Relaxed structures from a DFT study of interstitial H in amorphous In-Zn oxide (In:Zn = 1:5)

They can include metastable forms and reference structures, such as a clean host or a free molecule. Learned potentials proposed many of the starting structures, and made any amorphous part.

A periodic cell (HIn12O78Zn60, charge -1), relaxed in HSE06:
151
Lattice="12.2446 0 0 0 12.2446 0 0 0 12.2446" pbc="T T T"
O 9.208 11.109 0.135
Zn 7.431 10.191 0.518
In 9.494 6.198 0.625
O 5.835 11.144 0.556
Zn 7.715 3.219 0.71
O 3.881 7.887 0.7
Zn 11.866 1.612 0.806
In 5.914 0.978 0.912
O 5.696 3.14 0.931
O 0.589 6.958 0.967
O 0.756 0.062 1.074
O 0.993 3.044 1.174
O 9.951 8.112 1.286
Zn 3.932 11.062 1.288
O 3.881 0.831 1.516
Zn 11.772 8.652 1.526
O 1.264 9.679 1.546
Zn 0.279 4.965 1.564
In 5.69 6.814 1.575
Zn 2.18 7.947 1.599
Zn 2.102 1.557 1.748
O 4.035 5.391 1.946
O 10.436 1.167 2.025
O 7.772 6.349 1.954
O 10.569 5.051 2.076
In 9.617 11.385 2.187
O 7.92 10.077 2.404
Zn 10.176 3.136 2.454
O 8.247 3.124 2.57
Zn 4.955 3.757 2.667
Zn 8.32 8.175 2.663
O 11.131 10.078 2.884
O 6.242 0.652 3.041
O 4.414 10.647 3.102
In 0.783 11.156 3.064
Zn 6.401 10.872 3.291
O 2.086 0.522 3.42
Zn 8.037 4.947 3.355
Zn 2.712 5.722 3.442
O 5.712 7.747 3.383
O 0.861 5.069 3.511
O 2.563 7.684 3.476
In 4.168 0.636 3.714
Zn 4.122 8.843 3.732
Zn 7.76 1.609 3.783
Zn 11.022 5.774 3.912
O 9.03 0.085 4.013
O 3.952 2.743 3.959
O 6.239 4.59 4.047
Zn 10.751 1.041 4.074
O 10.982 2.934 4.231
Zn 10.528 8.94 4.408
O 8.841 8.076 4.469
Zn 5.572 6.281 4.676
Zn 1.22 8.182 4.747
O 12.081 12.189 4.686
O 11.687 7.359 4.839
Zn 0.4 3.757 4.855
O 9.317 5.143 4.858
O 1.399 10.087 4.949
O 6.897 10.512 5.121
O 3.716 5.581 5.224
Zn 1.656 0.664 5.324
Zn 8.776 11.092 5.488
O 7.906 2.383 5.594
Zn 9.703 3.353 5.667
O 4.306 8.803 5.726
O 3.59 12.223 5.686
In 3.394 3.576 5.827
Zn 6.51 3.731 5.753
Zn 8.729 6.746 5.84
Zn 6.393 8.783 5.766
O 1.552 2.595 5.893
O 10.336 10.053 6.001
Zn 3.078 10.335 5.987
O 6.75 6.95 6.134
Zn 12.13 10.843 6.195
Zn 3.489 7.125 6.423
O 11.839 4.661 6.487
O 1.605 7.626 6.644
O 5.056 2.66 6.707
Zn 6.158 11.289 6.713
In 12.015 6.612 6.91
Zn 7.131 1.255 7.013
O 0.839 0.032 7.14
Zn 4.563 0.782 7.225
Zn 0.151 1.798 7.159
O 10.492 2.27 7.15
O 8.372 11.828 7.271
O 6.756 4.592 7.526
O 9.984 7.086 7.46
Zn 10.208 9.022 7.619
O 6.385 9.583 7.685
Zn 6.23 6.465 7.944
O 2.943 10.044 8.038
O 3.251 4.222 8.059
O 12.046 9.709 8.102
Zn 9.524 0.911 8.157
Zn 11.303 3.884 8.172
O 4.256 7.024 8.262
Zn 5.152 3.733 8.391
Zn 4.659 9.053 8.402
Zn 8.184 3.839 8.523
Zn 2.048 11.759 8.511
In 1.478 8.626 8.583
O 3.326 0.995 8.694
O 7.875 1.974 8.706
Zn 7.88 10.422 8.681
O 0.741 6.583 8.915
O 0.441 2.695 8.958
Zn 2.405 2.716 8.961
H 6.247 11.962 8.957
Zn 2.741 5.824 9.057
O 9.816 4.541 9.211
Zn 9.395 6.548 9.316
O 9.397 9.506 9.354
O 7.393 6.564 9.533
Zn 11.181 10.647 9.577
O 10.406 0.147 9.678
O 6.763 11.685 9.735
Zn 12.011 1.248 10.093
O 5.911 3.583 10.158
Zn 6.776 1.592 10.266
O 5.082 9.191 10.315
O 1.213 12.169 10.298
Zn 6.403 7.833 10.726
O 1.707 8.541 10.663
Zn 3.109 0.664 10.769
Zn 6.925 5.102 10.85
Zn 5.287 11.088 10.93
O 2.788 2.657 10.965
Zn 10.36 3.899 11.032
O 2.379 5.557 10.982
O 10.364 7.025 10.977
O 5.052 0.993 11.117
In 0.403 6.751 11.065
Zn 3.478 8.883 11.331
O 11.592 9.85 11.329
Zn 9.432 0.586 11.46
O 10.818 2.055 11.472
Zn 4.605 2.996 11.518
In 9.695 9.043 11.484
Zn 1.406 3.803 11.584
O 11.984 4.794 11.632
O 3.233 10.898 11.73
O 8.596 4.576 11.849
O 5.659 6.225 11.815
O 7.719 8.529 11.901
In 1.095 10.761 11.92
O 7.74 1.483 12.009
Zn 3.694 5.971 12.239

A periodic cell (HIn12O78Zn60, charge -1), relaxed in r2SCAN:
151
Lattice="12.2446 0 0 0 12.2446 0 0 0 12.2446" pbc="T T T"
O 9.071 11.117 0.138
O 5.766 11.19 0.44
In 9.681 6.082 0.491
Zn 7.294 10.156 0.453
Zn 7.75 3.158 0.67
O 3.841 7.874 0.732
In 5.907 0.997 0.912
Zn 11.843 1.594 0.901
O 5.714 3.169 0.958
O 0.604 6.927 1.076
O 10.051 8.075 1.088
O 0.744 0.068 1.235
O 0.969 3.018 1.289
Zn 3.938 11.096 1.331
In 5.687 6.824 1.527
O 3.895 0.872 1.641
Zn 11.788 8.623 1.616
O 1.236 9.645 1.648
Zn 0.327 4.958 1.661
Zn 2.194 7.917 1.714
O 7.795 6.346 1.786
Zn 2.106 1.541 1.863
O 4.055 5.398 1.97
O 10.384 1.146 2.082
O 10.587 5.049 2.131
Zn 8.527 8.139 2.238
In 9.542 11.391 2.172
O 7.836 9.979 2.378
Zn 10.204 3.127 2.476
O 8.262 3.152 2.536
Zn 5.006 3.784 2.696
O 11.069 10.089 2.87
O 6.29 0.647 3.049
O 4.43 10.657 3.146
In 0.772 11.172 3.149
Zn 8.099 5.019 3.24
Zn 6.409 10.944 3.341
O 5.667 7.761 3.393
Zn 2.786 5.713 3.528
O 2.143 0.535 3.592
O 0.938 5.073 3.574
O 2.642 7.686 3.59
Zn 7.8 1.649 3.753
In 4.233 0.608 3.86
Zn 11.072 5.774 3.923
Zn 4.126 8.92 3.927
O 8.96 0.047 4.024
O 6.28 4.761 3.96
Zn 10.704 1 4.144
O 8.948 7.903 4.147
O 4.237 2.73 4.152
O 11.066 2.897 4.215
Zn 7.175 8.572 4.359
Zn 10.496 9.031 4.423
Zn 1.182 8.218 4.718
O 9.33 5.141 4.815
Zn 5.49 6.323 4.799
O 11.633 7.429 4.752
O 12.043 12.153 4.774
Zn 0.5 3.701 4.869
O 1.436 10.115 5.002
O 6.843 10.293 5.137
O 3.748 5.539 5.379
Zn 1.711 0.566 5.473
O 7.962 2.502 5.505
Zn 6.648 3.876 5.603
Zn 8.58 11.173 5.581
Zn 9.8 3.402 5.656
Zn 8.815 6.738 5.775
O 4.331 8.761 5.943
O 3.789 12.148 5.904
O 1.637 2.55 5.953
In 3.557 3.426 6.006
O 6.874 7.186 5.954
O 10.177 10.083 6.007
Zn 3.067 10.319 6.138
Zn 12.051 10.787 6.277
O 11.841 4.716 6.377
Zn 3.338 7.077 6.56
O 1.46 7.67 6.58
Zn 6.19 9.083 6.692
In 11.915 6.683 6.865
Zn 7.112 1.525 7.018
O 5.245 2.276 6.992
O 10.59 2.312 7.088
Zn 0.191 1.757 7.195
O 0.835 12.218 7.198
O 8.27 12.224 7.163
H 7.718 9.591 7.32
O 6.63 4.632 7.363
O 9.905 7.157 7.406
Zn 4.643 0.411 7.651
Zn 9.904 9.13 7.683
Zn 6.645 6.488 7.855
Zn 11.474 3.932 8.099
O 3.305 4.106 8.104
O 11.928 9.636 8.094
O 2.828 10.07 8.128
Zn 9.499 1.142 8.154
Zn 5.235 3.685 8.437
O 3.298 7.234 8.512
O 6.057 8.14 8.521
Zn 7.643 10.845 8.465
In 1.416 8.505 8.632
Zn 8.128 4.109 8.69
Zn 4.304 8.919 8.74
Zn 1.913 11.698 8.686
O 7.88 2.212 8.76
O 3.249 0.866 8.898
O 0.505 6.468 8.938
O 0.5 2.702 8.984
O 6.069 11.899 8.958
Zn 2.457 2.619 9.072
Zn 2.435 5.614 9.082
O 10.015 4.459 9.178
Zn 9.657 6.426 9.27
O 7.746 6.004 9.432
O 9.188 9.848 9.359
Zn 11.116 10.751 9.49
O 10.347 0.266 9.629
Zn 11.97 1.303 10.122
Zn 6.651 1.61 10.141
O 5.836 3.628 10.24
O 1.075 12.189 10.404
Zn 6.343 7.993 10.503
O 4.933 9.42 10.511
Zn 5.288 11.313 10.696
O 1.582 8.568 10.777
O 10.421 7.099 10.9
Zn 3.017 0.623 10.954
Zn 10.377 3.788 10.971
Zn 6.916 5.112 10.973
O 2.722 2.628 11.093
O 2.256 5.484 11.054
In 0.375 6.757 11.137
O 5.015 1.055 11.155
O 11.461 10.01 11.273
Zn 9.385 0.568 11.417
In 9.615 9.104 11.359
Zn 3.349 9.015 11.478
O 10.814 2.007 11.561
Zn 4.542 3.042 11.588
Zn 1.322 3.78 11.698
O 5.621 6.338 11.699
O 8.644 4.498 11.83
O 11.866 4.809 11.772
O 7.649 8.501 11.811
O 7.691 1.462 11.903
O 3.055 11.004 11.882
In 0.955 10.763 12.016
Zn 3.678 6.038 12.138

A periodic cell (HIn12O78Zn60, charge -1), relaxed in HSE06:
151
Lattice="12.2446 0 0 0 12.2446 0 0 0 12.2446" pbc="T T T"
O 9.097 11.129 0.156
O 5.775 11.199 0.423
In 9.668 6.091 0.497
Zn 7.321 10.187 0.458
Zn 7.738 3.16 0.672
O 3.826 7.88 0.738
In 5.9 0.995 0.907
Zn 11.841 1.606 0.909
O 5.707 3.155 0.961
O 0.596 6.94 1.06
O 10.036 8.072 1.078
O 0.732 0.075 1.252
O 0.975 3.021 1.291
Zn 3.956 11.108 1.324
In 5.666 6.811 1.539
O 3.901 0.877 1.64
Zn 11.778 8.644 1.571
O 1.23 9.662 1.647
Zn 0.312 4.969 1.655
Zn 2.176 7.928 1.717
O 7.774 6.358 1.784
Zn 2.104 1.534 1.873
O 4.059 5.398 1.983
O 10.375 1.154 2.079
O 10.575 5.058 2.122
Zn 8.521 8.147 2.231
In 9.55 11.393 2.18
O 7.838 9.988 2.379
Zn 10.188 3.137 2.493
O 8.254 3.157 2.537
Zn 5.005 3.778 2.704
O 11.067 10.091 2.861
O 6.283 0.646 3.043
O 4.438 10.656 3.143
Zn 8.09 5.026 3.238
In 0.773 11.166 3.153
Zn 6.414 10.947 3.349
O 5.669 7.756 3.389
Zn 2.78 5.715 3.538
O 2.158 0.51 3.583
O 0.928 5.073 3.568
O 2.633 7.687 3.588
Zn 7.799 1.643 3.748
In 4.235 0.603 3.853
Zn 11.069 5.774 3.921
Zn 4.128 8.915 3.918
O 8.964 0.042 4.02
O 6.28 4.758 3.97
Zn 10.712 0.997 4.129
O 8.946 7.908 4.136
O 4.235 2.717 4.161
O 11.062 2.896 4.217
Zn 7.174 8.561 4.366
Zn 10.498 9.028 4.416
Zn 1.178 8.216 4.726
O 9.327 5.144 4.814
Zn 5.491 6.322 4.798
O 11.628 7.425 4.76
O 12.057 12.159 4.755
Zn 0.496 3.704 4.869
O 1.43 10.112 4.998
O 6.851 10.283 5.138
O 3.75 5.526 5.383
Zn 1.726 0.564 5.463
O 7.961 2.498 5.501
Zn 6.668 3.882 5.611
Zn 8.588 11.167 5.588
Zn 9.8 3.396 5.652
Zn 8.832 6.75 5.768
O 1.649 2.552 5.937
O 4.325 8.757 5.933
O 3.793 12.142 5.894
In 3.563 3.415 6.006
O 6.883 7.182 5.955
O 10.196 10.082 6.001
Zn 3.063 10.315 6.144
Zn 12.059 10.794 6.269
O 11.84 4.713 6.383
Zn 3.328 7.081 6.55
O 1.445 7.659 6.584
Zn 6.191 9.077 6.692
In 11.915 6.669 6.861
Zn 7.124 1.532 7.024
O 5.244 2.271 6.997
O 10.593 2.311 7.09
Zn 0.199 1.762 7.178
O 0.837 12.224 7.182
O 8.282 12.229 7.162
H 7.75 9.579 7.317
O 6.627 4.64 7.366
O 9.922 7.158 7.408
Zn 4.633 0.413 7.652
Zn 9.94 9.134 7.688
Zn 6.667 6.505 7.86
Zn 11.465 3.921 8.103
O 3.302 4.088 8.1
O 11.941 9.647 8.118
O 2.81 10.051 8.125
Zn 9.504 1.141 8.161
Zn 5.234 3.695 8.431
O 3.29 7.218 8.497
O 6.051 8.155 8.521
Zn 7.667 10.847 8.462
In 1.406 8.489 8.627
Zn 8.123 4.11 8.698
Zn 4.284 8.898 8.745
Zn 1.894 11.684 8.676
O 7.882 2.214 8.763
O 3.237 0.842 8.902
O 0.496 6.458 8.931
O 6.078 11.887 8.947
O 0.501 2.69 8.969
Zn 2.455 2.602 9.071
Zn 2.429 5.607 9.078
O 10.013 4.452 9.186
Zn 9.664 6.415 9.274
O 7.751 6 9.432
O 9.213 9.844 9.366
Zn 11.13 10.747 9.532
O 10.343 0.264 9.639
Zn 11.964 1.305 10.113
Zn 6.661 1.621 10.152
O 5.84 3.637 10.237
O 1.05 12.169 10.397
Zn 6.323 8.024 10.517
O 4.899 9.421 10.51
Zn 5.304 11.307 10.679
O 1.582 8.525 10.753
Zn 3.016 0.614 10.945
O 10.421 7.091 10.91
Zn 10.38 3.803 10.989
Zn 6.907 5.132 10.974
O 5.021 1.048 11.149
O 2.723 2.615 11.087
O 2.264 5.473 11.051
In 0.376 6.745 11.13
O 11.472 9.986 11.32
Zn 9.394 0.58 11.433
In 9.619 9.096 11.353
Zn 3.319 9.03 11.486
O 10.826 2.016 11.561
Zn 4.551 3.02 11.575
Zn 1.34 3.778 11.71
O 5.62 6.359 11.713
O 8.639 4.511 11.844
O 11.881 4.812 11.775
O 7.655 8.541 11.788
O 7.687 1.461 11.914
O 3.031 11.01 11.892
In 0.943 10.799 12.039
Zn 3.672 6.074 12.123

A periodic cell (HIn12O78Zn60, charge -1), relaxed in r2SCAN:
151
Lattice="12.2446 0 0 0 12.2446 0 0 0 12.2446" pbc="T T T"
Zn 3.745 5.968 0.028
O 9.392 11.114 0.132
Zn 7.509 10.45 0.247
In 9.548 6.149 0.588
Zn 7.719 3.215 0.682
O 5.812 11.152 0.696
Zn 11.848 1.608 0.78
O 3.922 7.925 0.793
In 5.891 1.013 0.911
O 5.688 3.174 0.901
O 0.626 6.916 1.004
O 0.723 0.044 1.072
O 0.987 3.044 1.154
O 10.052 8.072 1.234
Zn 3.89 11.075 1.302
O 3.849 0.85 1.516
O 1.269 9.658 1.547
Zn 0.315 4.933 1.575
In 5.733 6.887 1.627
Zn 2.198 7.919 1.632
Zn 11.824 8.624 1.583
Zn 2.083 1.57 1.738
O 7.805 6.386 1.938
O 4.076 5.44 1.993
O 10.467 1.199 2.06
O 10.601 5.035 2.077
In 9.632 11.433 2.196
O 7.935 10.132 2.311
Zn 10.17 3.137 2.446
Zn 8.441 8.267 2.39
O 8.234 3.155 2.562
Zn 4.97 3.767 2.653
O 11.118 10.058 2.893
O 6.212 0.71 3.063
O 4.371 10.683 3.134
Zn 6.391 10.939 3.15
In 0.762 11.166 3.058
Zn 8.031 4.983 3.334
O 2.039 0.561 3.43
O 0.877 5.071 3.537
Zn 2.722 5.715 3.454
O 2.576 7.691 3.527
O 5.722 7.803 3.504
In 4.137 0.661 3.733
Zn 4.088 8.893 3.712
Zn 7.733 1.662 3.791
O 3.932 2.781 3.949
Zn 11.035 5.743 3.911
O 9.014 0.144 4.023
Zn 10.75 1.081 4.113
O 6.24 4.612 4.052
O 10.98 2.97 4.241
O 8.801 7.988 4.321
Zn 10.489 8.93 4.388
Zn 1.176 8.169 4.746
O 12.034 12.164 4.713
O 9.315 5.122 4.84
Zn 5.535 6.254 4.764
O 11.638 7.359 4.832
Zn 0.394 3.773 4.894
Zn 7.056 8.64 4.929
O 1.363 10.076 4.945
O 6.872 10.511 5.035
Zn 1.594 0.68 5.331
O 3.705 5.584 5.251
Zn 8.734 11.193 5.5
O 7.888 2.378 5.622
O 3.528 0.018 5.711
Zn 9.677 3.342 5.684
In 3.384 3.551 5.846
Zn 6.522 3.755 5.771
O 4.152 8.813 5.771
O 1.521 2.59 5.928
Zn 8.742 6.655 5.864
O 10.231 10.034 5.958
O 6.781 7.069 6.076
Zn 2.936 10.429 6.056
H 5.023 8.984 6.179
Zn 12.061 10.811 6.204
O 11.801 4.668 6.503
Zn 3.404 7.016 6.522
O 1.577 7.642 6.642
O 5.072 2.669 6.734
Zn 6.163 11.203 6.72
In 11.988 6.625 6.944
Zn 7.051 1.216 7.01
O 10.477 2.235 7.135
Zn 4.593 0.744 7.239
Zn 0.131 1.772 7.2
O 0.804 12.24 7.155
O 8.296 11.785 7.308
O 9.934 7.069 7.436
O 6.757 4.696 7.499
Zn 10.063 9.028 7.584
O 6.27 9.572 7.723
Zn 6.289 6.621 7.912
O 3.221 4.261 8.046
O 11.979 9.657 8.007
Zn 9.475 0.893 8.126
O 2.905 10.065 8.068
Zn 11.234 3.863 8.168
O 4.248 7.056 8.288
Zn 5.139 3.822 8.37
Zn 4.606 9.085 8.539
Zn 2.035 11.794 8.537
Zn 8.022 3.808 8.645
In 1.432 8.647 8.619
O 3.323 1.016 8.67
O 7.818 1.918 8.711
Zn 7.711 10.434 8.821
Zn 2.402 2.732 8.95
O 0.747 6.588 8.936
O 0.427 2.717 8.964
Zn 2.76 5.84 9.112
O 9.739 4.513 9.2
Zn 9.375 6.533 9.301
O 9.346 9.474 9.323
O 7.394 6.649 9.543
Zn 11.111 10.638 9.472
O 10.423 0.157 9.624
Zn 12.009 1.254 10.094
O 5.932 3.708 10.1
Zn 6.882 1.163 10.222
O 7.169 11.438 10.343
O 1.232 12.215 10.315
O 5.088 9.193 10.409
O 1.75 8.527 10.696
Zn 3.132 0.666 10.769
Zn 6.469 7.897 10.794
O 2.83 2.671 10.945
Zn 6.927 5.169 10.858
O 10.374 6.998 10.944
Zn 10.359 3.878 10.992
O 2.408 5.571 11.025
Zn 5.347 11.09 10.959
O 5.082 0.966 11.068
In 0.41 6.751 11.085
O 11.644 9.79 11.162
Zn 9.409 0.555 11.391
Zn 4.687 3.008 11.41
Zn 3.49 8.89 11.416
In 9.729 9.036 11.443
O 10.793 2.043 11.456
Zn 1.426 3.797 11.563
O 11.986 4.774 11.612
O 3.223 10.911 11.744
O 8.595 4.568 11.824
O 5.685 6.281 11.856
In 1.075 10.749 11.894
O 7.758 8.579 12.014
O 7.757 1.466 12.053

A periodic cell (HIn12O78Zn60, charge -1), relaxed in HSE06:
151
Lattice="12.2446 0 0 0 12.2446 0 0 0 12.2446" pbc="T T T"
Zn 3.739 5.996 0.03
O 9.409 11.121 0.143
Zn 7.523 10.467 0.234
In 9.537 6.158 0.594
Zn 7.712 3.208 0.677
O 5.817 11.161 0.687
Zn 11.85 1.626 0.795
O 3.908 7.925 0.796
In 5.885 1.009 0.906
O 5.684 3.16 0.891
O 0.624 6.932 0.99
O 0.717 0.059 1.087
O 0.998 3.049 1.161
O 10.047 8.07 1.226
Zn 3.902 11.086 1.3
O 3.857 0.853 1.516
Zn 11.818 8.646 1.545
Zn 0.301 4.947 1.571
In 5.716 6.875 1.639
Zn 2.183 7.939 1.639
O 1.267 9.681 1.551
Zn 2.086 1.564 1.749
O 7.79 6.395 1.933
O 4.075 5.441 1.997
O 10.454 1.204 2.053
O 10.59 5.044 2.069
In 9.635 11.428 2.197
O 7.938 10.142 2.302
Zn 8.441 8.276 2.38
Zn 10.155 3.146 2.461
O 8.226 3.158 2.559
Zn 4.966 3.762 2.649
O 11.118 10.063 2.886
O 6.207 0.712 3.055
O 4.383 10.678 3.131
In 0.761 11.163 3.065
Zn 6.399 10.945 3.155
Zn 8.02 4.984 3.331
O 2.057 0.533 3.423
O 0.87 5.074 3.533
Zn 2.717 5.723 3.46
O 2.57 7.696 3.527
O 5.716 7.794 3.498
In 4.143 0.654 3.727
Zn 4.092 8.891 3.714
Zn 7.736 1.652 3.784
O 3.928 2.768 3.943
Zn 11.028 5.75 3.907
O 9.019 0.134 4.016
Zn 10.752 1.074 4.093
O 6.236 4.607 4.056
O 10.975 2.963 4.241
O 8.808 7.993 4.31
Zn 10.496 8.931 4.39
O 12.047 12.175 4.694
O 9.312 5.124 4.833
Zn 5.537 6.248 4.765
O 11.639 7.356 4.839
Zn 1.176 8.169 4.758
Zn 0.384 3.774 4.888
Zn 7.058 8.625 4.915
O 1.356 10.075 4.947
O 6.885 10.495 5.034
Zn 1.61 0.682 5.321
O 3.701 5.578 5.255
Zn 8.741 11.184 5.502
O 7.886 2.37 5.617
O 3.538 0.01 5.698
Zn 9.672 3.334 5.676
In 3.386 3.548 5.83
Zn 6.524 3.742 5.775
O 4.152 8.811 5.772
O 1.531 2.598 5.907
Zn 8.758 6.663 5.857
O 10.248 10.033 5.96
O 6.791 7.061 6.071
Zn 2.931 10.428 6.06
H 5.016 8.977 6.184
Zn 12.066 10.825 6.197
O 11.793 4.665 6.504
Zn 3.397 7.015 6.525
O 5.054 2.684 6.725
O 1.565 7.63 6.65
Zn 6.167 11.182 6.716
In 11.991 6.609 6.94
Zn 7.067 1.201 7.013
O 0.808 0.007 7.138
O 10.477 2.23 7.132
Zn 4.583 0.757 7.232
Zn 0.137 1.784 7.181
O 8.313 11.778 7.31
O 9.954 7.074 7.438
O 6.758 4.695 7.498
Zn 10.105 9.031 7.597
O 6.268 9.562 7.735
Zn 6.298 6.623 7.909
O 3.211 4.261 8.046
O 11.995 9.68 8.036
Zn 9.48 0.89 8.138
O 2.889 10.052 8.068
Zn 11.213 3.852 8.165
O 4.244 7.049 8.284
Zn 5.13 3.845 8.357
Zn 4.598 9.078 8.541
Zn 2.018 11.789 8.532
In 1.422 8.636 8.615
O 3.308 1.005 8.669
O 7.817 1.902 8.721
Zn 7.989 3.793 8.676
Zn 7.725 10.428 8.819
O 0.421 2.714 8.948
Zn 2.397 2.729 8.947
O 0.734 6.582 8.93
Zn 2.748 5.836 9.114
O 9.723 4.503 9.205
Zn 9.375 6.524 9.305
O 9.369 9.479 9.331
O 7.391 6.657 9.548
Zn 11.122 10.64 9.513
O 10.427 0.161 9.637
Zn 12.006 1.264 10.086
O 5.944 3.733 10.084
Zn 6.897 1.123 10.229
O 1.219 12.209 10.317
O 5.067 9.189 10.412
O 7.172 11.409 10.352
O 1.749 8.483 10.671
Zn 3.13 0.668 10.755
Zn 6.466 7.91 10.805
O 2.839 2.669 10.937
Zn 6.919 5.193 10.876
Zn 10.362 3.895 11.003
O 2.413 5.562 11.03
O 10.375 6.996 10.952
Zn 5.347 11.077 10.962
O 5.086 0.953 11.061
In 0.415 6.741 11.081
O 11.653 9.793 11.212
Zn 9.433 0.568 11.418
Zn 4.711 2.985 11.38
Zn 3.466 8.901 11.419
In 9.734 9.03 11.44
O 10.809 2.057 11.462
Zn 1.448 3.801 11.583
O 11.998 4.78 11.617
O 8.592 4.581 11.839
O 3.2 10.909 11.752
O 5.683 6.303 11.874
In 1.066 10.787 11.917
O 7.772 8.598 11.997
O 7.754 1.457 12.057

A periodic cell (In12O78Zn60), relaxed in r2SCAN:
150
Lattice="12.2446 0 0 0 12.2446 0 0 0 12.2446" pbc="T T T"
Zn 3.726 5.965 0.023
O 9.355 11.053 0.154
Zn 7.508 10.289 0.416
In 9.594 6.137 0.55
O 5.84 11.118 0.627
O 3.933 7.898 0.748
Zn 11.805 1.565 0.78
Zn 7.715 3.257 0.755
In 5.914 0.982 0.942
O 5.67 3.159 1.001
O 0.666 6.862 1.019
O 0.71 0.016 1.15
O 0.964 2.983 1.219
O 10.069 8.062 1.184
Zn 3.935 11.044 1.285
O 3.87 0.823 1.588
Zn 0.351 4.906 1.631
In 5.72 6.836 1.64
Zn 2.233 7.905 1.637
Zn 11.822 8.55 1.627
O 1.227 9.606 1.573
Zn 2.078 1.489 1.773
O 7.815 6.383 1.904
O 4.067 5.409 2.033
O 10.452 1.2 2.094
O 10.621 5.055 2.097
In 9.646 11.434 2.199
Zn 8.518 8.205 2.386
O 7.971 10.061 2.367
Zn 10.218 3.15 2.459
O 8.278 3.205 2.605
Zn 4.983 3.759 2.743
O 11.09 10.028 2.911
O 6.262 0.652 3.082
O 4.432 10.634 3.106
Zn 6.423 10.894 3.139
In 0.731 11.128 3.075
Zn 8.091 5.041 3.325
O 2.122 0.471 3.537
Zn 2.764 5.706 3.542
O 2.591 7.675 3.542
O 5.693 7.761 3.516
O 0.915 5.077 3.58
In 4.209 0.579 3.804
Zn 7.759 1.684 3.759
Zn 4.08 8.897 3.835
Zn 11.065 5.742 3.931
O 8.983 0.136 4.015
O 6.273 4.709 4.047
Zn 10.688 1.108 4.13
O 4.149 2.698 4.151
O 11.083 2.981 4.241
O 8.844 7.91 4.311
Zn 10.473 8.953 4.435
Zn 1.176 8.126 4.744
O 11.98 12.172 4.689
Zn 5.495 6.288 4.845
Zn 7.07 8.516 4.798
Zn 0.502 3.774 4.942
O 9.332 5.131 4.88
O 11.627 7.366 4.854
O 1.241 10.049 4.941
O 6.919 10.389 5.012
Zn 1.462 0.743 5.287
O 3.729 5.547 5.376
Zn 8.635 11.239 5.522
O 7.968 2.487 5.556
Zn 9.813 3.386 5.693
Zn 6.751 3.943 5.716
O 4.186 8.934 5.832
O 3.994 11.91 5.79
Zn 8.779 6.669 5.908
O 1.64 2.583 5.986
In 3.581 3.448 6.014
O 10.131 10.076 5.983
Zn 2.743 10.334 6.101
Zn 5.438 10.484 6.149
O 6.817 7.079 6.165
Zn 11.984 10.822 6.197
O 11.852 4.672 6.513
Zn 3.47 7.187 6.501
O 1.585 7.664 6.662
In 12.007 6.636 6.946
Zn 7.083 1.44 6.979
O 5.236 2.192 7.002
O 10.569 2.284 7.144
O 0.876 12.234 7.073
O 8.177 12.089 7.188
Zn 0.207 1.775 7.271
O 6.666 4.618 7.514
O 9.956 7.081 7.466
Zn 4.538 0.364 7.578
Zn 9.982 9.043 7.602
Zn 6.189 6.531 7.947
O 11.922 9.651 7.984
O 5.647 10.867 8.036
Zn 9.468 1.029 8.116
O 3.39 4.125 8.12
O 2.749 10.069 8.112
Zn 11.353 3.898 8.213
O 4.275 7.138 8.321
Zn 5.267 3.527 8.489
Zn 4.518 9.266 8.544
Zn 8.156 3.949 8.557
Zn 1.867 11.754 8.641
O 7.862 2.09 8.723
In 1.345 8.618 8.681
Zn 7.665 10.888 8.681
O 3.239 0.894 8.84
O 0.784 6.53 8.939
O 0.476 2.698 9.024
Zn 2.451 2.675 9.079
Zn 2.839 5.809 9.087
O 9.834 4.546 9.207
O 9.148 9.622 9.233
Zn 9.386 6.532 9.315
Zn 11.055 10.679 9.414
O 7.383 6.552 9.529
O 10.389 0.186 9.551
Zn 11.944 1.256 10.152
Zn 6.855 1.532 10.311
O 5.938 3.556 10.265
O 7.42 11.81 10.319
O 5.181 9.276 10.375
O 1.114 12.185 10.387
O 1.778 8.483 10.736
Zn 6.447 7.843 10.774
Zn 5.645 11.177 10.845
Zn 3.127 0.545 10.888
Zn 6.921 5.104 10.891
O 10.4 7.021 10.912
Zn 10.34 3.809 11.017
O 2.432 5.485 10.997
O 5.083 0.927 11.11
O 2.796 2.579 11.065
In 0.453 6.688 11.099
O 11.615 9.784 11.053
Zn 9.19 0.416 11.265
Zn 3.55 8.961 11.394
In 9.705 9.053 11.367
O 10.707 1.976 11.482
Zn 4.601 2.976 11.584
Zn 1.395 3.742 11.619
O 11.967 4.735 11.631
O 8.607 4.558 11.829
O 5.678 6.244 11.849
O 3.13 10.902 11.8
In 1.004 10.699 11.936
O 7.768 8.52 11.96
O 7.741 1.526 12.159
